Relaxed structures from a DFT study of the midpoint of the slip by 1/6[11-2] on (111) in a random fcc Cu0.833Al0.167 alloy

They can include metastable forms and reference structures, such as a clean host or a free molecule. Learned potentials proposed many of the starting structures, and made any amorphous part.

The alloy (Al12Cu60), relaxed in r2SCAN with the slip held at 50% of its length:
72
Lattice="7.6902 -4.4399 0 0 8.8799 0 0.6409 0.37 12.6007" pbc="T T T"
Cu 1.317 0.743 1.048
Al 3.773 5.156 0.986
Cu 5.132 -1.51 1.054
Cu 7.707 -1.456 1.064
Cu 3.863 0.724 1.066
Cu 6.394 0.734 1.072
Cu 2.59 2.936 1.082
Cu 7.699 2.947 1.062
Cu 5.138 2.96 1.089
Cu 1.251 5.177 1.068
Al 6.498 5.183 1.08
Cu 2.559 7.407 1.056
Cu 3.811 -0.714 3.148
Cu 6.375 -0.712 3.121
Cu 2.556 1.491 3.15
Cu 5.071 1.513 3.141
Cu 7.606 1.496 3.147
Cu 1.279 3.688 3.139
Cu 7.704 -2.925 3.168
Cu 6.395 3.733 3.159
Cu 3.816 3.757 3.176
Al 2.416 5.963 3.22
Cu 1.248 8.18 3.151
Al 5.151 5.983 3.27
Al 7.669 -0.091 5.177
Cu 2.542 -0.003 5.234
Cu 5.094 0.006 5.235
Cu 1.296 2.194 5.245
Cu 3.796 2.221 5.243
Al 6.329 2.289 5.242
Cu 6.4 -2.224 5.295
Cu 2.528 4.44 5.303
Cu 5.103 4.451 5.276
Cu 7.684 4.466 5.251
Cu 1.203 6.675 5.277
Cu 3.805 6.68 5.259
Cu 5.138 -1.466 7.345
Cu 7.717 -1.483 7.339
Cu 1.298 0.74 7.316
Cu 3.827 0.724 7.322
Cu 6.395 0.739 7.308
Cu 7.665 2.989 7.344
Cu 6.442 5.185 7.348
Cu 2.568 7.401 7.306
Cu 5.095 2.925 7.359
Cu 2.562 2.955 7.365
Al 1.242 5.22 7.417
Al 3.932 5.185 7.364
Cu 7.718 -2.97 9.4
Cu 3.842 -0.755 9.412
Al 6.41 -0.749 9.444
Cu 5.105 1.444 9.432
Cu 2.56 1.453 9.417
Cu 1.279 3.696 9.45
Al 6.398 3.669 9.444
Cu 2.594 5.914 9.425
Cu 1.324 8.096 9.355
Cu 7.683 1.483 9.459
Cu 3.832 3.668 9.458
Cu 5.148 5.908 9.463
Cu 3.226 4.828 11.546
Al 0.715 9.138 11.477
Cu 7.125 -1.878 11.575
Cu 4.518 -1.832 11.555
Cu 3.261 0.374 11.565
Cu 5.798 0.356 11.6
Cu 7.07 2.546 11.615
Cu 4.563 2.589 11.589
Al 2.03 2.651 11.575
Cu 0.645 4.804 11.587
Cu 5.816 4.816 11.598
Cu 1.958 6.995 11.564

The alloy (Al12Cu60), relaxed in r2SCAN with the slip held at 50% of its length:
72
Lattice="7.6914 -4.4407 0 0 8.8813 0 -0.641 0.3701 12.6044" pbc="T T T"
Cu 7.06 3.336 1.134
Cu 5.774 -3.311 1.247
Al 4.449 -1.151 1.19
Cu 7.045 -1.08 1.192
Cu 0.63 1.106 1.213
Cu 3.19 1.107 1.206
Al 5.79 1.185 1.17
Cu 0.674 5.542 1.162
Cu 1.915 7.761 1.166
Cu 1.901 3.297 1.263
Cu 4.437 3.335 1.253
Cu 3.211 5.528 1.25
Cu 4.483 -2.587 3.301
Al 7.03 -2.514 3.299
Cu 3.209 -0.376 3.296
Cu 5.742 -0.331 3.29
Cu 1.917 1.831 3.321
Cu 7.055 1.834 3.273
Cu 4.468 1.866 3.296
Cu 0.63 4.084 3.284
Cu 3.185 4.064 3.316
Cu 5.801 4.055 3.254
Cu 1.92 6.267 3.28
Al 0.691 8.439 3.272
Al 4.533 4.77 5.318
Cu 7.089 -4.086 5.364
Cu 5.749 -1.843 5.399
Cu 1.939 0.36 5.403
Cu 4.473 0.404 5.351
Cu 7.018 0.367 5.384
Cu 0.624 2.577 5.408
Cu 3.191 2.587 5.393
Cu 5.783 2.568 5.355
Al 1.833 4.807 5.396
Cu 0.627 7.026 5.397
Cu 3.193 7.016 5.357
Al 4.453 -0.98 7.415
Cu 4.535 3.331 7.445
Al 5.914 -3.361 7.497
Cu 7.057 -1.092 7.484
Cu 0.7 1.108 7.482
Cu 5.795 1.145 7.459
Cu 3.205 1.165 7.484
Cu 1.909 3.331 7.471
Cu 7.089 3.306 7.477
Cu 0.654 5.549 7.492
Cu 3.27 5.574 7.475
Cu 1.921 7.766 7.47
Cu 7.055 1.848 9.536
Al 3.18 3.972 9.493
Cu 0.637 8.504 9.547
Cu 7.074 -2.571 9.591
Al 4.487 -2.499 9.647
Cu 3.168 -0.357 9.568
Cu 5.767 -0.345 9.561
Cu 1.905 1.821 9.586
Cu 4.499 1.827 9.554
Cu 0.625 4.063 9.577
Cu 5.765 4.079 9.582
Cu 1.917 6.264 9.567
Cu -0.578 0.38 11.641
Cu 6.989 0.365 11.627
Cu 5.805 2.547 11.599
Cu 0.619 7.062 11.616
Cu 5.766 -1.856 11.691
Cu 1.92 0.379 11.655
Cu 4.453 0.361 11.65
Cu 0.627 2.593 11.693
Cu 3.2 2.608 11.665
Al 1.793 4.83 11.748
Cu 3.158 7.001 11.674
Al 4.607 4.744 11.788

The alloy (Al12Cu60), relaxed in r2SCAN with the slip held at 50% of its length:
72
Lattice="7.6914 -4.4407 0 0 8.8813 0 0 -0.7401 12.6041" pbc="T T T"
Cu 6.438 -3.704 1.137
Al 5.085 -1.564 1.134
Cu 2.565 -1.469 1.101
Cu 7.68 -1.468 1.14
Cu 1.297 0.746 1.125
Cu 3.843 0.735 1.133
Cu 2.543 2.938 1.148
Cu 3.808 5.138 1.135
Cu 0.021 7.447 1.082
Al 6.431 0.819 1.159
Cu 5.103 2.949 1.163
Cu 1.263 5.207 1.173
Cu 6.453 2.945 3.223
Cu 5.125 5.207 3.237
Al 7.667 -3.626 3.28
Cu 3.839 -1.466 3.294
Cu 6.38 -1.434 3.291
Cu 2.549 0.736 3.283
Cu 5.104 0.772 3.283
Cu 1.276 2.961 3.275
Cu 3.828 2.955 3.273
Cu 0.002 5.138 3.32
Cu 2.577 5.14 3.284
Al 1.33 7.304 3.255
Cu 5.116 -0.692 5.343
Al 5.172 3.669 5.261
Cu 3.839 5.912 5.34
Cu 0.04 8.117 5.338
Cu 6.383 -2.951 5.376
Cu 7.658 -0.754 5.392
Cu 2.579 -0.744 5.385
Cu 1.262 1.457 5.388
Cu 3.826 1.481 5.372
Cu 6.425 1.462 5.357
Al 2.472 3.687 5.38
Cu 1.28 5.91 5.398
Al 5.102 -2.081 7.396
Cu 2.539 2.215 7.449
Cu 5.176 2.22 7.413
Cu 3.912 4.46 7.441
Cu 1.337 -0.007 7.464
Cu 6.441 0.04 7.462
Cu 3.847 0.061 7.469
Cu 0.002 2.234 7.47
Cu 1.294 4.44 7.488
Al 6.549 4.402 7.458
Cu 0.046 6.637 7.471
Cu 2.568 6.662 7.46
Al 3.822 2.861 9.451
Cu 2.559 5.158 9.543
Cu 1.28 7.387 9.548
Cu 3.818 -1.458 9.554
Cu 6.413 -1.45 9.558
Cu 0.022 0.747 9.557
Cu 2.543 0.707 9.565
Cu 5.142 0.72 9.554
Cu 1.261 2.95 9.562
Cu 6.401 2.964 9.56
Cu 0 5.185 9.552
Al 5.126 5.275 9.606
Cu 6.434 -2.963 11.647
Cu 2.559 -0.733 11.64
Cu 7.651 -0.736 11.642
Cu 3.829 1.486 11.639
Cu 6.414 1.453 11.631
Cu 1.272 5.939 11.621
Cu 3.814 5.909 11.639
Cu 0.041 8.144 11.625
Cu 5.109 -0.752 11.662
Cu 1.266 1.467 11.659
Al 2.45 3.708 11.699
Al 5.213 3.653 11.746

The alloy (Al12Cu60), relaxed in r2SCAN with the slip held at 50% of its length:
72
Lattice="7.6914 -4.4407 0 0 8.8813 0 0.641 0.3701 12.6039" pbc="T T T"
Al 5.081 -1.542 1.108
Cu 7.693 -1.449 1.112
Cu 1.289 0.746 1.127
Cu 3.833 0.738 1.112
Al 6.426 0.807 1.122
Cu 5.105 2.948 1.136
Cu 7.701 2.972 1.084
Cu 3.824 5.145 1.123
Cu 1.272 5.196 1.141
Cu 6.447 5.185 1.143
Cu 2.547 7.405 1.085
Cu 2.549 2.946 1.152
Al 7.688 -2.884 3.225
Cu 3.852 -0.737 3.209
Cu 6.391 -0.72 3.212
Cu 2.566 1.469 3.221
Cu 5.098 1.483 3.207
Cu 7.677 1.459 3.221
Cu 1.299 3.732 3.233
Cu 3.85 3.695 3.21
Cu 6.418 3.675 3.16
Cu 2.568 5.924 3.187
Cu 5.106 5.908 3.188
Al 1.31 8.069 3.201
Cu 4.482 -1.871 5.321
Cu 0.693 0.355 5.343
Cu 5.761 0.415 5.322
Cu 7.068 2.59 5.333
Al 3.089 4.791 5.34
Al 5.803 4.777 5.276
Cu 7.046 -1.832 5.376
Cu 3.229 0.356 5.367
Cu 1.899 2.558 5.359
Cu 4.463 2.585 5.35
Cu 0.592 4.813 5.38
Cu 1.929 7.019 5.38
Al 7.191 -3.368 7.45
Cu 3.21 -1.107 7.443
Al 5.742 -0.975 7.371
Cu 7.078 1.152 7.444
Cu 3.182 3.326 7.421
Cu 5.815 3.329 7.403
Cu 4.54 5.571 7.423
Cu 1.983 1.104 7.458
Cu 4.491 1.17 7.451
Cu 0.651 3.342 7.454
Cu 1.933 5.55 7.469
Cu 0.688 7.749 7.459
Al 4.461 3.972 9.431
Cu 1.921 -0.384 9.536
Cu 4.458 -0.35 9.53
Cu 7.056 -0.34 9.533
Cu 3.183 1.82 9.549
Cu 5.783 1.832 9.534
Cu 0.663 1.856 9.55
Cu 1.907 4.056 9.542
Cu 7.045 4.079 9.549
Cu 0.64 6.294 9.529
Cu 3.198 6.266 9.528
Al 5.764 -2.495 9.589
Cu 4.452 -1.862 11.626
Cu 7.072 -1.85 11.634
Cu 0.682 0.368 11.632
Cu 3.198 0.375 11.623
Cu 5.747 0.362 11.63
Cu 4.464 2.597 11.622
Cu 7.055 2.564 11.608
Cu 0.606 4.816 11.611
Cu 1.909 7.046 11.603
Cu 1.907 2.575 11.652
Al 3.1 4.813 11.681
Al 5.86 4.771 11.729

The alloy (Al12Cu60), relaxed in r2SCAN with the slip held at 50% of its length:
72
Lattice="7.6914 -4.4407 0 0 8.8813 0 -0.641 0.3701 12.6097" pbc="T T T"
Cu 6.438 -3.691 1.116
Al 5.081 -1.54 1.079
Cu 1.285 0.74 1.122
Cu 3.839 0.741 1.096
Al 6.428 0.816 1.093
Cu 2.549 2.937 1.12
Cu -0.004 2.984 1.076
Cu 5.112 2.958 1.13
Cu 3.818 5.145 1.11
Cu 1.269 5.193 1.121
Cu 0.019 7.414 1.067
Cu 2.55 7.4 1.083
Cu 6.452 3.691 3.142
Cu 3.851 -0.737 3.196
Cu 6.388 -0.71 3.167
Cu 2.564 1.462 3.207
Cu 5.116 1.504 3.192
Al -0.03 1.553 3.211
Cu 1.276 3.703 3.182
Cu 3.82 3.689 3.185
Cu -0.002 5.909 3.214
Cu 2.56 5.894 3.188
Cu 5.111 5.921 3.168
Al 1.333 8.074 3.212
Cu 5.136 0.031 5.216
Al 5.188 4.375 5.165
Cu 3.837 6.63 5.246
Cu 6.364 -2.2 5.285
Cu 0.032 0.001 5.295
Cu 2.589 -0.003 5.333
Cu 1.267 2.21 5.3
Cu 3.828 2.212 5.276
Cu 6.424 2.203 5.271
Cu -0.041 4.432 5.286
Al 2.467 4.436 5.308
Cu 1.27 6.668 5.325
Al 4.442 -0.974 7.326
Al 5.904 -3.371 7.439
Cu 7.056 -1.111 7.434
Cu 0.701 1.11 7.447
Cu 5.811 1.123 7.405
Cu 1.899 3.332 7.433
Cu 4.549 3.339 7.371
Cu 7.104 3.289 7.432
Cu 0.669 5.529 7.434
Cu 3.259 5.599 7.447
Cu 1.909 -1.093 7.453
Cu 3.201 1.189 7.458
Al 3.191 3.967 9.419
Cu 7.074 -2.585 9.534
Cu 3.169 -0.346 9.522
Cu 5.769 -0.342 9.508
Cu 4.51 1.831 9.509
Cu 7.054 1.847 9.504
Cu 0.62 4.056 9.526
Cu 5.769 4.075 9.534
Cu 1.908 6.264 9.52
Cu 0.63 8.502 9.532
Al 4.483 -2.487 9.57
Cu 1.901 1.823 9.552
Cu 7.09 -4.07 11.625
Cu 5.789 -1.85 11.609
Cu 1.914 0.372 11.623
Cu 4.464 0.363 11.609
Cu 7.013 0.378 11.587
Cu 0.627 2.572 11.638
Cu 3.194 2.597 11.61
Cu 5.775 2.568 11.589
Cu 0.627 7.046 11.592
Cu 3.168 7.017 11.612
Al 1.815 4.811 11.663
Al 4.576 4.771 11.714

The alloy (Al12Cu60), relaxed in r2SCAN with the slip held at 50% of its length:
72
Lattice="7.6914 -4.4407 0 0 8.8813 0 0 -0.7401 12.6072" pbc="T T T"
Cu 0.02 7.413 1.045
Cu 6.436 -3.698 1.098
Cu 2.553 -1.479 1.066
Al 5.079 -1.544 1.073
Cu 7.678 -1.453 1.065
Cu 1.28 0.747 1.098
Cu 3.839 0.745 1.099
Al 6.427 0.815 1.085
Cu 2.546 2.937 1.095
Cu 5.119 2.954 1.109
Cu 3.823 5.141 1.088
Cu 1.276 5.194 1.092
Cu 6.443 3.689 3.131
Cu 5.117 -2.966 3.163
Al 7.659 -2.885 3.186
Al 1.337 -0.808 3.168
Cu 3.858 -0.739 3.199
Cu 6.376 -0.705 3.182
Cu 2.558 1.468 3.193
Cu 5.114 1.498 3.201
Cu 1.272 3.705 3.154
Cu 3.827 3.685 3.159
Cu 0 5.911 3.185
Cu 2.571 5.897 3.157
Cu 0.044 -0.023 5.242
Al 5.171 4.392 5.175
Cu 3.842 -2.229 5.255
Cu 6.374 -2.211 5.292
Cu 2.585 -0.002 5.298
Cu 5.115 0.027 5.276
Cu 7.656 0 5.262
Cu 1.255 2.204 5.284
Cu 3.824 2.22 5.268
Cu 6.434 2.199 5.252
Al 2.467 4.434 5.252
Cu 1.285 6.66 5.28
Al 6.572 -3.737 7.347
Cu 2.53 2.985 7.323
Cu 5.182 2.972 7.301
Cu 3.898 5.169 7.326
Cu 2.576 -1.492 7.371
Al 5.096 -1.373 7.392
Cu 7.687 -1.449 7.359
Cu 1.342 0.735 7.375
Cu 3.841 0.815 7.381
Cu 6.433 0.781 7.353
Cu 1.29 5.186 7.355
Cu 0.058 7.368 7.365
Al 3.83 2.832 9.384
Cu 3.795 -1.464 9.547
Cu 6.438 -1.451 9.527
Cu 2.54 0.691 9.541
Cu 5.148 0.689 9.501
Cu 0.015 0.753 9.53
Cu 1.281 2.952 9.494
Cu 6.393 2.988 9.492
Cu 0.008 5.2 9.485
Cu 2.559 5.161 9.477
Al 5.109 5.298 9.53
Cu 1.27 7.398 9.517
Cu 6.421 -2.961 11.598
Cu 2.55 -0.735 11.625
Cu 5.108 -0.747 11.616
Cu 7.662 -0.729 11.578
Cu 1.263 1.465 11.616
Cu 3.836 1.483 11.593
Cu 6.418 1.461 11.564
Al 2.459 3.7 11.626
Cu 1.274 5.935 11.57
Cu 3.808 5.901 11.599
Cu 0.034 8.138 11.599
Al 5.217 3.664 11.679

The alloy (Al12Cu60), relaxed in r2SCAN with the slip held at 50% of its length:
72
Lattice="7.6914 -4.4407 0 0 8.8813 0 0.641 0.3701 12.609" pbc="T T T"
Al 5.084 -1.544 1.049
Cu 7.683 -1.455 1.029
Cu 7.707 2.977 1.034
Cu 2.553 7.398 1.048
Cu 1.292 0.744 1.082
Cu 3.841 0.743 1.082
Al 6.424 0.817 1.065
Cu 2.543 2.933 1.088
Cu 5.113 2.961 1.1
Cu 3.824 5.14 1.075
Cu 1.261 5.196 1.092
Cu 6.443 5.185 1.076
Cu 6.386 -0.705 3.146
Cu 1.271 3.705 3.149
Cu 6.44 3.693 3.122
Cu 2.565 5.893 3.147
Cu 5.117 5.914 3.142
Al 7.668 -2.885 3.157
Cu 3.859 -0.742 3.169
Cu 2.561 1.467 3.179
Cu 5.109 1.505 3.174
Cu 7.685 1.469 3.18
Cu 3.824 3.69 3.156
Al 1.338 8.068 3.154
Cu 6.387 -2.215 5.25
Cu 5.12 0.041 5.218
Cu 6.423 2.204 5.237
Al 5.169 4.401 5.172
Cu 7.733 4.421 5.225
Cu 3.836 6.649 5.225
Cu 2.587 -0.008 5.274
Cu 7.657 -0.008 5.262
Cu 1.261 2.203 5.271
Cu 3.825 2.222 5.259
Al 2.47 4.432 5.26
Cu 1.276 6.653 5.278
Al 5.105 -1.339 7.271
Cu 1.342 0.728 7.344
Cu 6.437 0.785 7.336
Cu 7.732 2.937 7.349
Cu 2.539 2.956 7.336
Cu 5.168 2.964 7.308
Al 6.56 5.146 7.343
Cu 3.911 5.2 7.337
Cu 2.568 7.397 7.348
Cu 7.69 -1.468 7.353
Cu 3.849 0.8 7.356
Cu 1.294 5.177 7.37
Cu 7.718 -2.967 9.448
Cu 3.83 -0.722 9.437
Cu 6.423 -0.685 9.433
Cu 2.537 1.431 9.447
Cu 5.149 1.476 9.443
Cu 7.696 1.497 9.417
Al 3.801 3.588 9.361
Cu 1.253 3.689 9.444
Cu 6.385 3.709 9.436
Cu 2.57 5.892 9.439
Cu 1.276 8.122 9.427
Al 5.133 6.017 9.474
Cu 4.445 -1.87 11.589
Cu 7.054 -1.845 11.553
Cu 0.703 0.369 11.584
Cu 3.216 0.372 11.595
Cu 5.741 0.365 11.599
Cu 8.275 0.379 11.554
Cu 1.909 2.566 11.579
Cu 4.471 2.601 11.588
Cu 7.053 2.576 11.556
Cu 1.908 7.039 11.561
Al 3.087 4.809 11.655
Al 5.881 4.773 11.669
